Relaxed structures: Fm-3m TiC(100) on Fm-3m Mg2Sn(110)

10 cells of TiC(100) on 3 of Mg2Sn(110), with [01-3] along [001]; the film is strained by +4.5% and −1.5% in the plane and −0.5% along its normal. The learned potential PET-MAD placed the film on the substrate, for up to three pairs of terminations. DFT then relaxed up to 6 Å on each side of the interface, with the rest of the substrate held and the rest of the film rigid, and the same atoms of each slab alone.

The interface (60 C, 60 Mg, 30 Sn and 60 Ti atoms), relaxed in r2SCAN+rVV10:
210
Lattice="0 6.7374 0 -14.2922 0 0 0 0 48" pbc="T T F"
Sn -11.908 3.37 6.703
Sn -7.144 3.37 6.703
Sn -2.38 3.37 6.703
Mg -14.29 1.825 6.988
Mg -9.525 1.825 6.988
Mg -4.761 1.825 6.988
Mg -14.289 4.908 6.989
Mg -9.525 4.908 6.989
Mg -4.761 4.908 6.989
Sn -9.53 0 9.198
Sn -4.766 0 9.198
Sn -0.001 0 9.198
Mg -11.91 1.732 9.171
Mg -7.146 1.732 9.171
Mg -2.381 1.732 9.171
Mg -11.908 5.004 9.169
Mg -7.143 5.004 9.169
Mg -2.379 5.004 9.169
Mg -9.528 1.684 11.594
Mg -4.764 1.684 11.594
Mg 0 1.684 11.594
Sn -11.91 3.369 11.594
Sn -7.146 3.369 11.594
Sn -2.382 3.369 11.594
Mg -9.528 5.053 11.594
Mg -4.764 5.053 11.594
Mg 0 5.053 11.594
Sn -9.528 0 13.976
Sn -4.764 0 13.976
Sn 0 0 13.976
Mg -11.91 1.684 13.976
Mg -7.146 1.684 13.976
Mg -2.382 1.684 13.976
Mg -11.91 5.053 13.976
Mg -7.146 5.053 13.976
Mg -2.382 5.053 13.976
Mg -9.528 1.684 16.358
Mg -4.764 1.684 16.358
Mg 0 1.684 16.358
Sn -11.91 3.369 16.358
Sn -7.146 3.369 16.358
Sn -2.382 3.369 16.358
Mg -9.528 5.053 16.358
Mg -4.764 5.053 16.358
Mg 0 5.053 16.358
Sn -9.528 0 18.74
Sn -4.764 0 18.74
Sn 0 0 18.74
Mg -11.91 1.684 18.74
Mg -7.146 1.684 18.74
Mg -2.382 1.684 18.74
Mg -11.91 5.053 18.74
Mg -7.146 5.053 18.74
Mg -2.382 5.053 18.74
Mg -9.528 1.684 21.122
Mg -4.764 1.684 21.122
Mg 0 1.684 21.122
Sn -11.91 3.369 21.122
Sn -7.146 3.369 21.122
Sn -2.382 3.369 21.122
Mg -9.528 5.053 21.122
Mg -4.764 5.053 21.122
Mg 0 5.053 21.122
Sn -9.528 0 23.505
Sn -4.764 0 23.505
Sn 0 0 23.505
Mg -11.91 1.684 23.505
Mg -7.146 1.684 23.505
Mg -2.382 1.684 23.505
Mg -11.91 5.053 23.505
Mg -7.146 5.053 23.505
Mg -2.382 5.053 23.505
Mg -0.018 1.941 25.727
Mg -9.502 4.872 25.676
Mg -4.78 1.68 25.837
Sn -7.152 3.217 25.835
Mg -4.814 5.009 25.795
Mg -9.621 1.598 25.859
Sn -11.934 3.442 25.892
Sn -2.393 3.531 25.914
Mg -14.199 5.244 26.064
Mg -7.695 1.169 28.332
Mg -2.07 5.329 28.332
Sn -4.857 6.623 28.324
Sn -0.276 0.96 28.351
Mg -3.122 2.271 28.365
Mg -10.711 2.689 28.414
Mg -6.341 4.063 28.391
Mg -11.971 6.298 28.393
Sn -9.17 5.259 28.469
C -7.679 1.194 30.533
C -3.351 2.508 30.507
C -6.25 3.873 30.529
C -1.94 5.179 30.514
C -0.487 1.152 30.57
C -10.566 2.526 30.561
C -13.377 3.859 30.572
C -11.958 6.542 30.578
C -4.808 6.565 30.58
Ti -9.851 0.523 30.694
Ti -2.649 0.478 30.663
Ti -12.672 1.841 30.687
Ti -5.535 1.864 30.651
Ti -8.398 3.191 30.681
Ti -1.195 3.189 30.682
Ti -11.266 4.543 30.727
Ti -4.076 4.522 30.652
C -9.118 5.24 30.654
Ti -14.071 5.831 30.681
Ti -6.973 5.91 30.667
C -9.816 0.505 32.72
C -2.659 0.49 32.696
C -12.673 1.838 32.723
C -5.521 1.849 32.685
C -8.383 3.196 32.706
C -1.232 3.182 32.7
C -11.245 4.537 32.74
C -4.091 4.535 32.682
C -14.101 5.879 32.72
C -6.951 5.896 32.705
Ti -4.809 6.562 32.741
Ti -7.67 1.179 32.764
Ti -0.513 1.153 32.762
Ti -10.537 2.519 32.784
Ti -3.369 2.515 32.752
Ti -13.382 3.856 32.787
Ti -6.236 3.87 32.755
Ti -9.097 5.222 32.77
Ti -1.942 5.207 32.76
Ti -11.964 6.561 32.782
Ti -9.811 0.499 34.891
Ti -2.666 0.495 34.879
C -7.662 1.175 34.862
C -0.521 1.168 34.865
Ti -12.672 1.841 34.893
Ti -5.52 1.847 34.88
C -10.524 2.52 34.874
C -3.378 2.517 34.854
Ti -8.379 3.194 34.889
Ti -1.237 3.189 34.887
C -13.389 3.863 34.873
C -6.233 3.866 34.858
Ti -11.237 4.541 34.895
Ti -4.091 4.538 34.88
C -9.093 5.217 34.875
C -1.952 5.209 34.859
Ti -14.101 5.884 34.89
Ti -6.948 5.889 34.878
C -11.956 6.561 34.876
C -4.805 6.562 34.857
C -9.809 0.496 37.024
C -2.663 0.496 37.024
Ti -7.666 1.171 37.016
Ti -0.52 1.171 37.016
C -12.667 1.844 37.024
C -5.521 1.844 37.024
Ti -10.525 2.519 37.016
Ti -3.379 2.519 37.016
C -8.38 3.191 37.024
C -1.233 3.191 37.024
Ti -13.383 3.866 37.016
Ti -6.237 3.866 37.016
C -11.238 4.539 37.024
C -4.092 4.539 37.024
Ti -9.096 5.214 37.016
Ti -1.949 5.214 37.016
C -14.097 5.886 37.024
C -6.95 5.886 37.024
Ti -11.954 6.561 37.016
Ti -4.808 6.561 37.016
Ti -9.808 0.499 39.15
Ti -2.662 0.499 39.15
C -7.668 1.17 39.165
C -0.522 1.17 39.165
Ti -12.666 1.846 39.15
Ti -5.52 1.846 39.15
C -10.527 2.518 39.165
C -3.381 2.518 39.165
Ti -8.379 3.194 39.15
Ti -1.233 3.194 39.15
C -13.385 3.865 39.165
C -6.239 3.865 39.165
Ti -11.237 4.541 39.15
Ti -4.091 4.541 39.15
C -9.098 5.213 39.165
C -1.952 5.213 39.165
Ti -14.096 5.889 39.15
Ti -6.949 5.889 39.15
C -11.956 6.56 39.165
C -4.81 6.56 39.165
Ti -7.666 1.172 41.226
Ti -0.519 1.172 41.226
Ti -10.524 2.519 41.226
Ti -3.378 2.519 41.226
Ti -13.382 3.867 41.226
Ti -6.236 3.867 41.226
Ti -9.095 5.214 41.226
Ti -1.949 5.214 41.226
Ti -11.953 6.562 41.226
Ti -4.807 6.562 41.226
C -9.81 0.498 41.321
C -2.663 0.498 41.321
C -12.668 1.845 41.321
C -5.522 1.845 41.321
C -8.38 3.193 41.321
C -1.234 3.193 41.321
C -11.239 4.54 41.321
C -4.093 4.54 41.321
C -14.097 5.888 41.321
C -6.951 5.888 41.321

The strained slab of Fm-3m TiC(100) alone (60 C and 60 Ti atoms), relaxed in r2SCAN+rVV10:
120
Lattice="0 6.7374 0 -14.2922 0 0 0 0 24" pbc="T T F"
C -7.653 1.185 6.616
C -0.507 1.185 6.616
C -10.511 2.533 6.616
C -3.365 2.533 6.616
C -13.37 3.881 6.616
C -6.224 3.88 6.616
C -9.082 5.228 6.616
C -1.936 5.228 6.616
C -11.94 6.575 6.616
C -4.794 6.575 6.616
Ti -9.796 0.512 6.717
Ti -2.65 0.512 6.717
Ti -12.655 1.859 6.717
Ti -5.509 1.859 6.717
Ti -8.367 3.207 6.717
Ti -1.221 3.207 6.717
Ti -11.226 4.554 6.717
Ti -4.079 4.554 6.717
Ti -14.084 5.902 6.717
Ti -6.938 5.902 6.717
C -9.796 0.511 8.772
C -2.65 0.512 8.772
Ti -7.652 1.186 8.801
Ti -0.506 1.186 8.802
C -12.655 1.859 8.772
C -5.509 1.859 8.772
Ti -10.511 2.533 8.802
Ti -3.365 2.533 8.802
C -8.367 3.207 8.772
C -1.221 3.207 8.772
Ti -13.369 3.881 8.802
Ti -6.223 3.881 8.802
C -11.226 4.554 8.772
C -4.079 4.554 8.772
Ti -9.082 5.228 8.801
Ti -1.935 5.228 8.802
C -14.084 5.902 8.772
C -6.938 5.902 8.772
Ti -11.94 6.576 8.802
Ti -4.794 6.576 8.802
Ti -9.796 0.511 10.933
Ti -2.65 0.511 10.933
C -7.653 1.185 10.916
C -0.506 1.185 10.916
Ti -12.654 1.859 10.933
Ti -5.508 1.859 10.933
C -10.511 2.532 10.916
C -3.365 2.532 10.916
Ti -8.367 3.206 10.933
Ti -1.22 3.206 10.933
C -13.369 3.88 10.916
C -6.223 3.88 10.916
Ti -11.225 4.554 10.933
Ti -4.079 4.554 10.933
C -9.082 5.227 10.916
C -1.936 5.227 10.916
Ti -14.084 5.901 10.933
Ti -6.937 5.901 10.933
C -11.94 6.575 10.916
C -4.794 6.575 10.916
C -9.795 0.51 13.08
C -2.649 0.51 13.08
Ti -7.653 1.185 13.072
Ti -0.506 1.185 13.072
C -12.653 1.858 13.08
C -5.507 1.858 13.08
Ti -10.511 2.533 13.072
Ti -3.365 2.533 13.072
C -8.366 3.205 13.08
C -1.22 3.205 13.08
Ti -13.369 3.88 13.072
Ti -6.223 3.88 13.072
C -11.224 4.553 13.08
C -4.078 4.553 13.08
Ti -9.082 5.228 13.072
Ti -1.936 5.228 13.072
C -14.083 5.9 13.08
C -6.936 5.9 13.08
Ti -11.94 6.575 13.072
Ti -4.794 6.575 13.072
Ti -9.794 0.513 15.206
Ti -2.648 0.513 15.206
C -7.655 1.184 15.221
C -0.508 1.184 15.221
Ti -12.653 1.86 15.206
Ti -5.506 1.86 15.206
C -10.513 2.532 15.221
C -3.367 2.532 15.221
Ti -8.365 3.208 15.206
Ti -1.219 3.208 15.206
C -13.371 3.879 15.221
C -6.225 3.879 15.221
Ti -11.223 4.555 15.206
Ti -4.077 4.555 15.206
C -9.084 5.227 15.221
C -1.938 5.227 15.221
Ti -14.082 5.903 15.206
Ti -6.936 5.903 15.206
C -11.942 6.574 15.221
C -4.796 6.574 15.221
Ti -7.652 1.186 17.282
Ti -0.506 1.186 17.282
Ti -10.51 2.533 17.282
Ti -3.364 2.533 17.282
Ti -13.369 3.881 17.282
Ti -6.223 3.881 17.282
Ti -9.081 5.228 17.282
Ti -1.935 5.228 17.282
Ti -11.939 6.576 17.282
Ti -4.793 6.576 17.282
C -9.796 0.512 17.378
C -2.65 0.512 17.378
C -12.654 1.859 17.378
C -5.508 1.859 17.378
C -8.367 3.207 17.378
C -1.22 3.207 17.378
C -11.225 4.554 17.378
C -4.079 4.554 17.378
C -14.084 5.902 17.378
C -6.937 5.902 17.378
